Relaxed structures from a DFT study of one W atom on free-standing monolayer 1H-WS2 with two neighbouring empty S columns

They can include metastable forms and reference structures, such as a clean host or a free molecule. Learned potentials proposed many of the starting structures, and made any amorphous part.

A slab (S50W28), relaxed in r2SCAN+rVV10:
78
Lattice="14.2655 8.2362 0 -14.2655 8.2362 0 0 0 17" pbc="T T F"
S -2.306 15.083 6.774
S 2.252 1.303 6.943
S 0.77 4.188 6.872
S 2.419 6.888 6.942
S -2.38 9.597 6.949
S 0.824 9.606 6.945
S -3.958 12.327 6.936
S -0.741 12.342 6.899
S -5.521 4.102 6.995
S -2.301 4.064 6.983
S 3.976 4.081 6.968
S -3.974 6.842 6.979
S -10.469 6.896 7.016
S -7.189 6.866 6.997
S -0.79 6.879 6.956
S 5.605 6.866 6.976
S 8.805 6.883 6.987
S -8.79 9.609 7.007
S -5.578 9.591 6.983
S 4.007 9.627 6.963
S 7.208 9.616 6.992
S 10.491 9.612 7.01
S -7.118 12.343 6.98
S 2.344 12.396 6.957
S 5.537 12.374 6.995
W -0.531 15.559 8.25
W 3.866 2.275 8.549
W 0.775 2.396 8.471
W -3.927 5.011 8.537
W -0.76 5.049 8.515
W 5.565 5.029 8.535
W 2.398 5.053 8.489
W -5.571 7.765 8.545
W -2.378 7.779 8.523
W 0.816 7.785 8.507
W 4.003 7.792 8.521
W 7.203 7.78 8.542
W 10.457 7.774 8.519
W -7.158 10.517 8.55
W -3.958 10.515 8.52
W -0.774 10.507 8.501
W 2.394 10.528 8.517
W 5.583 10.531 8.541
W -2.331 13.245 8.454
W -5.501 13.265 8.524
W 0.724 13.307 8.495
W 3.902 13.288 8.542
W -2.193 2.251 8.609
W -7.135 5.033 8.551
W -12.135 7.803 8.553
W -8.804 7.78 8.557
W 8.811 10.508 8.553
W -0.419 0.847 9.946
S -2.062 15.116 10.017
S -5.515 4.107 10.1
S -2.308 4.083 10.108
S 0.826 4.146 10.067
S 3.947 4.119 10.077
S -10.476 6.888 10.086
S -7.181 6.867 10.108
S -3.957 6.851 10.094
S -0.774 6.882 10.077
S 2.407 6.872 10.069
S 5.591 6.868 10.089
S 8.834 6.867 10.08
S -8.792 9.61 10.104
S -5.553 9.605 10.095
S -2.362 9.611 10.078
S 0.814 9.606 10.07
S 3.986 9.62 10.089
S 7.198 9.611 10.102
S 10.468 9.573 10.125
S -7.108 12.36 10.095
S -3.905 12.36 10.067
S -0.762 12.361 10.063
S 2.316 12.388 10.078
S 5.527 12.368 10.098
S 2.083 1.27 10.226

A slab (S50W28, net moment 2 μB), relaxed in r2SCAN+rVV10:
78
Lattice="14.2655 8.2362 0 -14.2655 8.2362 0 0 0 17" pbc="T T F"
S 11.905 6.917 6.773
S -5.539 4.13 6.945
S -10.259 6.793 6.873
S -7.095 6.871 6.942
S 8.693 6.865 6.935
S -12.015 9.519 6.943
S 7.117 9.596 6.949
S 10.314 9.643 6.899
S 0.734 3.941 7.015
S 3.922 4.039 7.007
S -2.363 4.051 6.956
S 7.126 4.12 6.98
S -0.785 6.827 6.994
S 2.347 6.797 6.997
S 5.514 6.83 6.983
S -3.929 6.876 6.963
S -8.747 9.623 6.968
S -5.521 9.64 6.976
S 0.788 9.623 6.995
S 3.934 9.593 6.978
S -2.337 9.654 6.991
S 5.558 12.332 6.956
S -3.907 12.402 6.986
S 2.364 12.431 6.984
S -0.7 12.5 7.009
W 13.207 8.215 8.248
W -2.382 2.192 8.494
W -7.12 5.034 8.507
W -3.955 5.029 8.517
W -0.81 4.955 8.542
W 5.524 4.998 8.55
W 8.733 5.059 8.524
W -11.808 7.694 8.471
W 3.935 7.749 8.545
W -8.695 7.77 8.489
W -5.52 7.79 8.521
W -2.358 7.789 8.54
W 7.123 7.77 8.52
W 10.301 7.814 8.453
W -10.366 10.431 8.549
W -7.132 10.525 8.534
W 5.544 10.507 8.524
W 8.709 10.532 8.5
W -3.931 10.567 8.541
W 2.371 10.55 8.537
W 3.988 13.274 8.515
W -2.309 13.388 8.518
W 0.687 2.045 8.553
W 2.332 4.942 8.557
W 0.787 7.76 8.551
W -0.764 10.596 8.552
W 0.847 13.432 8.608
W 0.519 15.673 9.947
S 12.056 7.111 10.015
S 0.722 3.94 10.086
S -2.383 4.03 10.077
S 3.922 4.037 10.104
S -5.543 4.121 10.07
S -0.795 6.823 10.097
S 2.352 6.804 10.108
S 5.538 6.845 10.095
S -10.266 6.862 10.067
S -7.115 6.868 10.069
S -3.946 6.861 10.089
S 8.748 6.894 10.067
S -8.729 9.578 10.077
S -5.526 9.627 10.088
S -2.347 9.648 10.101
S 0.795 9.626 10.099
S 3.95 9.604 10.094
S 7.139 9.605 10.078
S 10.321 9.615 10.063
S 5.569 12.344 10.077
S -7.12 12.356 10.094
S -3.906 12.436 10.079
S 2.377 12.416 10.108
S -0.746 12.498 10.124
S -12.128 9.389 10.227

A slab (S50W28, net moment 2 μB), relaxed in r2SCAN+rVV10:
78
Lattice="14.2655 8.2362 0 -14.2655 8.2362 0 0 0 17" pbc="T T F"
S -2.367 4.29 6.694
S 2.546 12.251 6.695
S -5.546 4.115 6.831
S 2.369 6.779 6.847
S 5.588 6.799 6.848
S -7.194 6.871 6.847
S -0.785 6.891 6.837
S -3.991 6.958 6.811
S 4.045 9.51 6.812
S 0.806 9.585 6.831
S -5.567 9.65 6.847
S 5.591 12.32 6.838
S 0.708 3.961 6.9
S 3.903 4.03 6.875
S -10.463 6.841 6.898
S 8.817 6.851 6.872
S -8.808 9.575 6.874
S 7.213 9.588 6.851
S 10.386 9.584 6.881
S -2.34 9.662 6.85
S -7.124 12.342 6.872
S -3.908 12.422 6.873
S -0.756 12.413 6.879
S -12.163 9.432 7.001
S -1.79 15.422 7.325
W -2.423 2.621 8.337
W 1.072 13.04 8.337
W -7.123 5.026 8.399
W 2.329 4.956 8.429
W 5.524 4.979 8.417
W -3.99 5.128 8.36
W -0.818 5.055 8.4
W -8.792 7.749 8.428
W 3.988 7.704 8.393
W 7.183 7.745 8.413
W -5.583 7.812 8.392
W -2.382 7.82 8.396
W 0.806 7.764 8.399
W 2.461 10.427 8.36
W -7.175 10.504 8.416
W 5.597 10.472 8.396
W 8.79 10.526 8.405
W -3.95 10.558 8.412
W -0.739 10.559 8.405
W 3.985 13.21 8.4
W -5.517 13.27 8.448
W 10.321 7.728 8.529
W -10.395 10.453 8.452
W -2.394 13.285 8.528
W 0.565 2.231 8.554
W -12.031 7.583 8.554
W 12.822 8.84 9.129
W -0.177 14.904 9.125
S -5.519 4.139 9.947
S -3.992 6.929 9.949
S 4.019 9.524 9.95
S 0.84 9.597 9.947
S 0.699 4.059 10.029
S 3.919 4.058 9.986
S -2.431 4.269 9.989
S -10.382 6.785 10.03
S 2.376 6.813 9.962
S 5.566 6.816 9.963
S -7.16 6.861 9.962
S -0.795 6.896 9.958
S 8.705 6.855 10.035
S -12.034 9.506 10.028
S -8.775 9.574 9.986
S -5.563 9.622 9.963
S 7.202 9.593 9.963
S 10.528 9.636 10.041
S -2.341 9.651 9.962
S 2.496 12.208 9.988
S -7.148 12.328 9.979
S -3.959 12.322 10.034
S 5.59 12.309 9.959
S -0.64 12.509 10.04
S -2.464 15.031 10.306

A slab (S50W28), relaxed in r2SCAN+rVV10:
78
Lattice="14.2655 8.2362 0 -14.2655 8.2362 0 0 0 17" pbc="T T F"
S -5.556 4.099 6.941
S -2.353 4.162 6.866
S -10.384 6.823 6.936
S -0.782 6.841 6.947
S -7.163 6.858 6.938
S -3.972 6.887 6.922
S -5.552 9.628 6.94
S -2.354 9.627 6.929
S 0.814 9.575 6.942
S 5.546 12.318 6.948
S -3.898 12.393 6.946
S -0.684 12.407 6.923
S 2.376 12.364 6.92
S -2.181 15.207 6.949
S 0.708 3.938 7.008
S 3.912 4.034 6.981
S 2.37 6.779 6.969
S 5.565 6.824 6.977
S 8.796 6.881 6.988
S -12.08 9.418 7.008
S -8.774 9.586 6.961
S 3.974 9.562 6.956
S 7.163 9.581 6.969
S 10.365 9.606 6.965
S -7.122 12.353 6.967
W -0.403 15.816 8.423
W -2.387 2.396 8.497
W 2.325 4.938 8.534
W -7.141 5.024 8.501
W -0.829 5.006 8.516
W 5.532 4.986 8.529
W -3.967 5.053 8.475
W -11.997 7.573 8.513
W 0.797 7.745 8.512
W 3.961 7.73 8.525
W -8.758 7.753 8.508
W -5.561 7.785 8.491
W -2.375 7.788 8.491
W 7.169 7.757 8.537
W -10.384 10.431 8.531
W -7.149 10.51 8.509
W -3.935 10.542 8.494
W -0.753 10.532 8.492
W 2.385 10.502 8.503
W 5.559 10.491 8.519
W 8.743 10.523 8.527
W 3.948 13.242 8.506
W -5.497 13.277 8.52
W -2.253 13.309 8.479
W 0.882 13.355 8.479
W 0.626 2.108 8.626
W 10.398 7.811 8.552
S -3.971 6.88 10.048
S -3.871 12.382 10.049
S -0.689 12.409 10.042
W -1.192 0.913 10.069
S 0.707 3.995 10.114
S 3.921 4.037 10.081
S -5.546 4.136 10.057
S -2.41 4.147 10.081
S -10.372 6.817 10.084
S 2.361 6.797 10.08
S 5.557 6.823 10.085
S -7.149 6.859 10.059
S -0.805 6.858 10.067
S 8.786 6.86 10.091
S -12.021 9.425 10.116
S -8.753 9.577 10.068
S -5.539 9.617 10.054
S -2.353 9.626 10.052
S 0.803 9.589 10.061
S 3.961 9.577 10.076
S 7.156 9.595 10.09
S 10.385 9.627 10.134
S -7.113 12.338 10.072
S 5.549 12.332 10.068
S 2.355 12.371 10.067
S -2.143 15.151 10.079

A slab (S50W28, net moment 2 μB), relaxed in r2SCAN+rVV10:
78
Lattice="14.2655 8.2362 0 -14.2655 8.2362 0 0 0 17" pbc="T T F"
S -12.145 9.403 6.773
S -2.401 4.043 6.923
S 0.704 3.953 6.914
S -5.561 4.134 6.93
S 3.904 4.05 6.896
S 7.127 4.132 6.906
S -0.814 6.835 6.903
S 2.334 6.816 6.892
S -10.285 6.874 6.932
S -7.133 6.88 6.931
S -3.964 6.874 6.911
S 5.519 6.858 6.906
S 8.729 6.906 6.933
S -8.747 9.591 6.923
S -5.544 9.64 6.912
S 0.776 9.639 6.901
S 3.931 9.616 6.907
S 7.12 9.617 6.922
S 10.302 9.627 6.937
S -2.366 9.661 6.899
S -3.925 12.449 6.921
S 2.358 12.428 6.892
S 5.55 12.357 6.923
S -0.764 12.511 6.876
S 12.036 7.124 6.986
W 0.501 15.685 7.053
W 0.667 2.057 8.446
W 2.314 4.954 8.444
W 0.768 7.772 8.45
W -0.783 10.609 8.448
W 0.829 13.445 8.392
W -2.4 2.204 8.505
W -7.138 5.047 8.493
W -3.973 5.041 8.483
W -0.829 4.967 8.458
W 5.506 5.011 8.45
W 8.715 5.072 8.476
W -11.827 7.706 8.528
W -8.713 7.783 8.51
W -5.539 7.803 8.479
W -2.376 7.801 8.459
W 3.916 7.762 8.455
W 7.105 7.783 8.48
W 10.282 7.827 8.547
W -10.384 10.444 8.451
W -7.15 10.538 8.466
W 5.525 10.519 8.477
W 8.69 10.544 8.5
W -3.949 10.579 8.459
W 2.353 10.563 8.463
W 3.97 13.286 8.485
W -2.328 13.401 8.482
W 13.188 8.227 8.752
S 0.716 3.953 9.984
S -2.381 4.063 10.044
S 3.904 4.052 9.993
S 7.108 4.132 10.02
S -0.804 6.84 10.006
S 2.329 6.809 10.003
S 5.495 6.843 10.017
S -3.947 6.888 10.037
S -8.765 9.635 10.032
S 0.769 9.636 10.005
S 3.916 9.606 10.022
S -5.539 9.653 10.024
S -2.356 9.666 10.009
S 5.539 12.345 10.044
S -3.925 12.415 10.014
S 2.346 12.444 10.017
S -0.718 12.512 9.991
S 2.232 1.295 10.056
S -5.557 4.143 10.055
S -10.277 6.806 10.127
S -7.113 6.883 10.058
S 8.674 6.877 10.065
S 7.098 9.609 10.051
S 10.296 9.655 10.101
S 11.886 6.929 10.227

A slab (S50W28, net moment 2 μB), relaxed in r2SCAN+rVV10:
78
Lattice="14.2655 8.2362 0 -14.2655 8.2362 0 0 0 17" pbc="T T F"
S 0.994 0.652 6.766
S 11.963 7.046 6.894
S -0.708 12.487 6.902
S 0.764 4.029 7.043
S -2.369 4.112 7.033
S -5.55 4.17 7.046
S -10.426 6.9 7.027
S -3.978 6.907 7.032
S -0.789 6.877 7.035
S 8.768 6.936 7.048
S 0.834 9.605 7.04
S -5.555 9.664 7.039
S -2.349 9.663 7.012
S 10.36 9.698 7.033
S 2.435 12.307 7.026
S -3.915 12.442 7.007
S 5.57 12.363 7.043
W 0.11 14.919 6.956
S 3.918 4.05 7.1
S 7.143 4.151 7.058
S 2.385 6.819 7.072
S -7.193 6.924 7.06
S 5.563 6.857 7.067
S -8.818 9.635 7.092
S 3.99 9.584 7.061
S 7.156 9.629 7.051
W -12.106 7.504 8.542
W 13.364 8.311 8.496
W -2.269 13.4 8.506
W -2.329 2.329 8.608
W 0.545 2.264 8.606
W -0.805 5.032 8.594
W 2.35 4.975 8.636
W 5.543 5.029 8.624
W -7.139 5.074 8.607
W -3.962 5.08 8.605
W 8.772 5.097 8.59
W -8.812 7.814 8.627
W -5.563 7.83 8.597
W -2.377 7.824 8.581
W 0.794 7.779 8.606
W 3.976 7.76 8.627
W 7.166 7.802 8.617
W 10.388 7.881 8.595
W 2.411 10.503 8.627
W 5.569 10.53 8.616
W -7.146 10.552 8.61
W -3.924 10.602 8.57
W -0.741 10.585 8.559
W 8.734 10.573 8.606
W 0.953 13.226 8.604
W 3.969 13.27 8.596
W 3.904 2.269 8.698
S -12.128 9.455 10.006
S 12.144 7.066 10.108
S -5.519 9.675 10.146
S -2.337 9.684 10.123
S -3.847 12.467 10.104
S -0.722 12.47 10.111
S -2.362 4.138 10.182
S 0.704 4.051 10.198
S 3.948 4.089 10.216
S -5.545 4.171 10.164
S 7.176 4.152 10.16
S -10.462 6.844 10.17
S 2.363 6.839 10.177
S -7.175 6.917 10.161
S -3.965 6.922 10.155
S -0.809 6.884 10.15
S 5.577 6.86 10.183
S 8.806 6.922 10.16
S -8.753 9.632 10.207
S 0.78 9.629 10.157
S 3.993 9.592 10.188
S 7.165 9.632 10.178
S 10.372 9.689 10.173
S 2.475 12.356 10.234
S 5.565 12.377 10.167

A slab (S50W28), relaxed in r2SCAN+rVV10:
78
Lattice="14.2655 8.2362 0 -14.2655 8.2362 0 0 0 17" pbc="T T F"
S -5.561 4.121 6.941
S -2.358 4.184 6.866
S -10.39 6.845 6.935
S -7.169 6.879 6.938
S -3.978 6.909 6.922
S -0.788 6.863 6.947
S 12.079 6.992 6.949
S -5.558 9.649 6.94
S -2.359 9.649 6.929
S 0.808 9.597 6.942
S 5.541 12.339 6.948
S -3.903 12.415 6.945
S -0.69 12.429 6.923
S 2.37 12.386 6.92
S 0.702 3.96 7.008
S 3.906 4.056 6.981
S 7.138 4.139 6.967
S 2.364 6.8 6.969
S 5.559 6.846 6.977
S 8.791 6.903 6.988
S -12.085 9.44 7.007
S -8.78 9.607 6.961
S 3.969 9.584 6.956
S 7.157 9.603 6.969
S 10.359 9.628 6.965
W -0.409 15.838 8.423
W -2.393 2.418 8.497
W -7.147 5.046 8.501
W -0.835 5.028 8.516
W 2.319 4.96 8.534
W 5.526 5.008 8.529
W -3.973 5.075 8.475
W 8.763 5.062 8.52
W -12.003 7.594 8.512
W -8.764 7.775 8.508
W -5.566 7.807 8.491
W -2.381 7.81 8.491
W 0.791 7.767 8.512
W 3.955 7.752 8.525
W 7.164 7.779 8.537
W -10.39 10.453 8.531
W -7.154 10.532 8.509
W 2.379 10.524 8.503
W 5.553 10.513 8.519
W 8.738 10.545 8.527
W -3.941 10.564 8.494
W -0.758 10.554 8.492
W -2.259 13.331 8.479
W 3.942 13.264 8.506
W 0.876 13.376 8.479
W 0.62 2.13 8.626
W 10.392 7.833 8.552
S -3.977 6.902 10.047
S -3.877 12.404 10.048
S -0.695 12.431 10.042
W -1.197 0.935 10.069
S 0.701 4.017 10.114
S 3.915 4.059 10.081
S -5.551 4.158 10.057
S -2.416 4.169 10.081
S -10.378 6.839 10.084
S 2.355 6.819 10.08
S 5.551 6.845 10.085
S -7.155 6.881 10.059
S -0.811 6.88 10.067
S 8.781 6.882 10.091
S -12.027 9.447 10.116
S -8.759 9.599 10.068
S -5.544 9.639 10.053
S -2.358 9.648 10.052
S 0.798 9.611 10.061
S 3.955 9.599 10.075
S 7.15 9.617 10.09
S 10.38 9.649 10.134
S -7.118 12.36 10.071
S 2.349 12.393 10.067
S 5.543 12.354 10.068
S -2.149 15.173 10.079

A slab (S50W28, net moment 2 μB), relaxed in r2SCAN+rVV10:
78
Lattice="14.2655 8.2362 0 -14.2655 8.2362 0 0 0 17" pbc="T T F"
S -13.204 8.791 6.766
S 10.456 9.633 6.901
S -2.184 15.092 6.895
W -1.294 0.891 6.956
S 0.758 4.011 7.026
S -5.533 4.173 7.04
S -2.393 4.21 7.026
S 5.589 6.846 7.038
S -10.397 6.899 7.042
S -0.777 6.896 7.042
S 8.815 6.878 7.006
S 0.833 9.598 7.046
S 3.99 9.59 7.032
S 7.191 9.623 7.011
S -3.877 12.379 7.048
S -0.689 12.377 7.034
S 2.374 12.381 7.033
S 5.558 12.367 7.034
S 3.931 4.034 7.092
S 2.396 6.798 7.06
S -7.171 6.909 7.072
S -3.974 6.917 7.06
S -8.804 9.621 7.1
S -5.549 9.643 7.066
S -2.352 9.637 7.05
S -7.102 12.363 7.057
W 0.441 2.255 8.541
W 10.467 7.825 8.505
W -0.388 15.675 8.496
W -2.339 2.467 8.604
W 2.357 4.951 8.627
W 5.561 5.024 8.609
W -7.135 5.051 8.605
W -3.968 5.091 8.627
W -0.792 5.057 8.596
W -12.036 7.588 8.605
W -8.785 7.8 8.635
W -5.561 7.817 8.626
W -2.365 7.812 8.616
W 0.822 7.77 8.607
W 3.996 7.756 8.597
W 7.216 7.789 8.569
W -7.143 10.539 8.623
W -0.745 10.531 8.606
W 2.415 10.518 8.604
W 5.585 10.518 8.58
W -3.929 10.559 8.616
W 8.793 10.555 8.558
W -5.469 13.302 8.589
W -2.247 13.31 8.594
W 0.851 13.308 8.609
W 3.952 13.275 8.594
W 3.912 2.263 8.698
S 2.119 1.256 10.004
S 5.616 6.872 10.145
S 8.871 6.924 10.103
S 7.215 9.623 10.122
S 10.435 9.63 10.11
S 5.554 12.346 10.15
S -2.076 15.239 10.107
S 0.692 4.007 10.17
S -5.54 4.115 10.157
S 3.961 4.092 10.206
S -2.331 4.22 10.234
S 7.181 4.156 10.159
S -10.408 6.836 10.198
S 2.4 6.817 10.161
S -7.165 6.88 10.176
S -3.966 6.915 10.188
S -0.768 6.884 10.167
S -8.754 9.628 10.215
S -2.345 9.643 10.178
S 0.837 9.602 10.164
S 4.009 9.594 10.154
S -5.539 9.653 10.182
S -3.87 12.419 10.159
S -0.692 12.392 10.173
S 2.399 12.374 10.182
